Relaxed structures: Hf3Rh2In3

One point defect at a time was put into Hf3Rh2In3: Hf-on-Rh antisite; In vacancy; Rh-on-Hf antisite. The perfect cell has 48 atoms. Its lattice was held, and the atoms relaxed.

Hf3Rh2In3 (P31m), relaxed in r2SCAN:
{"group": "P31m", "cell": {"a": 7.42, "c": 3.286}, "sites": [["Hf", "3c", 0, 0.4223, 0.9999], ["In", "3c", 0, 0.7675, 0.4999], ["Rh", "2b", "1/3", "2/3", 0.5004]]}

Hf3Rh2In3 (P31m), relaxed in PBEsol:
{"group": "P31m", "cell": {"a": 7.371, "c": 3.263}, "sites": [["Hf", "3c", 0, 0.579, 0.0001], ["In", "3c", 0, 0.233, 0.5001], ["Rh", "2b", "1/3", "2/3", 0.4996]]}

A neutral Hf-on-Rh antisite in Hf3Rh2In3 (P31m), 48-atom cell, relaxed in r2SCAN:
{"group": "R3", "cell": {"a": 12.851, "c": 19.715}, "sites": [["Hf", "3a", 0, 0, 0.25], ["Hf", "9b", 0.183, 0.7227, 0.831], ["Hf", "9b", 0.1842, 0.7231, 0.0021], ["Hf", "9b", 0.1898, 0.139, 0.5], ["Hf", "9b", 0.1899, 0.1386, 0.6664], ["Hf", "9b", 0.1914, 0.1392, 0], ["Hf", "9b", 0.1928, 0.1397, 0.8339], ["In", "9b", 0.075, 0.2534, 0.084], ["In", "9b", 0.0754, 0.2555, 0.5829], ["In", "9b", 0.0757, 0.2542, 0.7493], ["In", "9b", 0.076, 0.254, 0.4168], ["In", "9b", 0.076, 0.2533, 0.9174], ["In", "9b", 0.0766, 0.4896, 0.9163], ["Rh", "3a", 0, 0, 0.085], ["Rh", "3a", 0, 0, 0.415], ["Rh", "3a", 0, 0, 0.5827], ["Rh", "3a", 0, 0, 0.7509], ["Rh", "3a", 0, 0, 0.9168], ["Rh", "9b", 0.0028, 0.6675, 0.4161], ["Rh", "9b", 0.0051, 0.671, 0.5838]]}

A neutral Hf-on-Rh antisite in Hf3Rh2In3 (P31m), 48-atom cell, relaxed in PBEsol:
{"group": "R3", "cell": {"a": 12.767, "c": 19.58}, "sites": [["Hf", "3a", 0, 0, 0.9172], ["Hf", "9b", 0.1849, 0.7229, 0.4975], ["Hf", "9b", 0.1851, 0.7234, 0.669], ["Hf", "9b", 0.1903, 0.1384, 0.1668], ["Hf", "9b", 0.1909, 0.1387, 0.333], ["Hf", "9b", 0.1922, 0.1389, 0.6665], ["Hf", "9b", 0.1928, 0.1388, 0.5005], ["In", "9b", 0.0753, 0.2536, 0.7504], ["In", "9b", 0.0758, 0.2555, 0.2495], ["In", "9b", 0.0759, 0.2542, 0.4159], ["In", "9b", 0.0764, 0.4893, 0.583], ["In", "9b", 0.0764, 0.2542, 0.0837], ["In", "9b", 0.0768, 0.2537, 0.5839], ["Rh", "3a", 0, 0, 0.0822], ["Rh", "3a", 0, 0, 0.2497], ["Rh", "3a", 0, 0, 0.4172], ["Rh", "3a", 0, 0, 0.5836], ["Rh", "3a", 0, 0, 0.7508], ["Rh", "9b", 0.0025, 0.6673, 0.0831], ["Rh", "9b", 0.0041, 0.6702, 0.2501]]}

A neutral In vacancy in Hf3Rh2In3 (P31m), 48-atom cell, relaxed in r2SCAN:
47
Lattice="7.4196 0 6.5717 -3.7098 6.4255 6.5717 -3.7098 -6.4255 6.5717" pbc="T T T"
In -0.861 -1.411 1.643
In 1.652 0.04 1.643
In -0.866 -1.484 4.92
In 1.718 0.008 4.92
In -0.863 1.495 4.979
Hf -2.132 -3.695 6.578
Hf 1.567 -2.715 6.574
Hf -3.123 -0.01 6.577
Hf 4.266 -0.001 6.578
Hf 1.57 2.699 6.577
Hf -2.156 3.735 6.563
Rh 0.003 -4.28 8.21
Rh -3.705 -2.152 8.221
Rh 3.705 -2.142 8.21
In -0.847 -1.489 8.221
In 1.713 -0.011 8.221
In -0.869 1.505 8.188
Rh 3.716 2.133 8.221
Rh -3.712 2.163 8.213
Rh -0.017 4.296 8.213
Hf -2.115 -3.694 9.861
Hf 1.564 -2.709 9.862
Hf -3.122 -0.003 9.86
Hf 4.257 -0.016 9.861
Hf 1.563 2.703 9.86
Hf -2.147 3.718 9.852
In 2.849 -4.935 11.445
Rh 0.021 -4.299 11.532
Rh -3.712 -2.168 11.472
Rh 3.713 -2.168 11.532
In -0.851 -1.494 11.526
In -5.7 0.006 11.484
In 1.719 -0.01 11.526
In -0.867 1.501 11.505
Rh -3.715 2.136 11.498
Rh 3.734 2.13 11.472
Rh 0.008 4.285 11.498
In 2.845 4.939 11.484
Hf -3.148 -0.019 13.143
Hf 1.591 2.717 13.143
Hf 1.589 -2.752 13.18
In -0.863 -1.501 14.782
In 1.732 -0.003 14.782
In -0.855 1.481 14.798
Hf 1.582 -2.741 16.398
Hf -3.147 -0.008 16.418
Hf 1.58 2.721 16.418

A neutral In vacancy in Hf3Rh2In3 (P31m), 48-atom cell, relaxed in PBEsol:
47
Lattice="7.3709 0 6.5265 -3.6854 6.3834 6.5265 -3.6854 -6.3834 6.5265" pbc="T T T"
In -0.857 -1.403 1.632
In 1.643 0.041 1.632
In -0.861 -1.478 4.89
In 1.711 0.006 4.89
In -0.858 1.486 4.934
Hf -2.127 -3.678 6.533
Hf 1.553 -2.69 6.53
Hf -3.093 -0.009 6.532
Hf 4.248 0.003 6.533
Hf 1.554 2.674 6.532
Hf -2.146 3.716 6.517
In -0.865 1.497 8.134
Rh 0.001 -4.254 8.154
Rh -3.68 -2.135 8.163
Rh 3.683 -2.128 8.154
In -0.843 -1.483 8.164
In 1.706 -0.012 8.164
Rh -3.687 2.148 8.157
Rh 3.689 2.119 8.163
Rh -0.017 4.267 8.157
Hf -2.11 -3.676 9.793
Hf 1.551 -2.686 9.795
Hf -3.093 -0.002 9.791
Hf 4.239 -0.011 9.793
Hf 1.548 2.677 9.791
Hf -2.137 3.702 9.786
In 2.831 -4.903 11.377
Rh 0.018 -4.27 11.448
Rh -3.688 -2.152 11.395
Rh 3.689 -2.151 11.448
In -0.848 -1.486 11.446
In -5.658 0.004 11.404
In 1.711 -0.009 11.446
In -0.863 1.494 11.426
Rh -3.691 2.122 11.422
Rh 3.708 2.118 11.395
Rh 0.008 4.258 11.422
In 2.825 4.902 11.404
Hf 1.575 -2.728 13.085
Hf -3.12 -0.018 13.053
Hf 1.575 2.693 13.053
In -0.858 -1.493 14.68
In 1.722 -0.003 14.68
In -0.852 1.475 14.695
Hf 1.569 -2.718 16.287
Hf -3.118 -0.009 16.305
Hf 1.567 2.696 16.305

A neutral Rh-on-Hf antisite in Hf3Rh2In3 (P31m), 48-atom cell, relaxed in r2SCAN:
48
Lattice="7.4196 0 6.5717 -3.7098 6.4255 6.5717 -3.7098 -6.4255 6.5717" pbc="T T T"
In -0.855 -1.484 1.651
In 1.712 -0.002 1.651
In -0.863 -1.496 4.927
In 1.727 -0.001 4.927
In -0.867 1.502 4.912
Hf -2.155 3.733 6.545
Hf -2.051 -3.755 6.573
Hf 1.58 -2.737 6.585
Hf 4.277 -0.101 6.573
Hf -3.083 0.034 6.567
Hf 1.512 2.687 6.567
Rh -3.642 -2.135 8.137
Rh 3.67 2.086 8.137
In -0.847 -1.508 8.224
In 1.729 -0.021 8.224
In -0.863 1.494 8.206
Rh -3.712 2.136 8.217
Rh 0.006 4.282 8.217
Rh 0.038 -4.284 8.278
Rh 3.691 -2.175 8.278
Hf -3.123 -0.064 9.837
Hf 1.617 2.672 9.837
Hf -2.146 3.718 9.846
Hf -2.131 -3.715 9.858
Hf 4.283 -0.013 9.858
Hf 1.57 -2.72 9.959
Rh -3.693 2.12 11.449
Rh 0.011 4.258 11.449
Rh -3.722 -2.154 11.481
In -5.709 -0.009 11.472
In -0.85 1.472 11.5
Rh 3.726 2.146 11.481
In 2.862 4.94 11.472
Rh -0.035 -4.327 11.574
Rh 3.765 -2.133 11.574
In -0.835 -1.53 11.556
In 1.742 -0.041 11.556
In 2.776 -4.809 11.691
Hf -3.169 0.003 13.14
Hf 1.582 2.746 13.14
Rh 1.371 -2.375 13.191
In 2.786 -4.825 14.645
In -0.857 -1.518 14.74
In 1.743 -0.017 14.74
In -0.854 1.479 14.775
Hf 1.561 -2.704 16.333
Hf -3.125 0.007 16.449
Hf 1.556 2.71 16.449

A neutral Rh-on-Hf antisite in Hf3Rh2In3 (P31m), 48-atom cell, relaxed in PBEsol:
48
Lattice="7.3709 0 6.5265 -3.6854 6.3834 6.5265 -3.6854 -6.3834 6.5265" pbc="T T T"
In -0.851 -1.477 1.641
In 1.705 -0.001 1.641
In -0.859 -1.489 4.895
In 1.719 -0.001 4.895
In -0.863 1.495 4.868
Hf -2.037 -3.74 6.529
Hf 1.566 -2.713 6.54
Hf 4.257 -0.106 6.529
Hf -3.052 0.04 6.522
Hf 1.491 2.663 6.522
Hf -2.144 3.714 6.501
Rh -3.621 -2.122 8.07
Rh 3.648 2.075 8.07
Rh 0.038 -4.256 8.225
Rh 3.666 -2.161 8.225
In -0.842 -1.5 8.166
In 1.72 -0.021 8.166
In -0.859 1.488 8.157
Rh -3.688 2.122 8.164
Rh 0.006 4.255 8.164
Hf -2.123 -3.695 9.789
Hf -3.094 -0.066 9.768
Hf 4.262 -0.009 9.789
Hf 1.604 2.647 9.768
Hf -2.138 3.704 9.78
Hf 1.554 -2.692 9.896
Rh -3.699 -2.139 11.402
In -5.669 -0.009 11.394
In -0.846 1.465 11.417
Rh -3.667 2.105 11.367
Rh 3.702 2.134 11.402
Rh 0.011 4.228 11.367
In 2.843 4.905 11.394
Rh -0.035 -4.296 11.501
Rh 3.738 -2.118 11.501
In -0.835 -1.521 11.478
In 1.735 -0.037 11.478
In 2.758 -4.777 11.609
Rh 1.37 -2.374 13.09
Hf -3.141 0.007 13.05
Hf 1.564 2.723 13.05
In 2.768 -4.795 14.551
In -0.853 -1.511 14.635
In 1.735 -0.017 14.635
In -0.849 1.471 14.679
Hf 1.546 -2.677 16.217
Hf -3.093 0.011 16.338
Hf 1.537 2.685 16.338
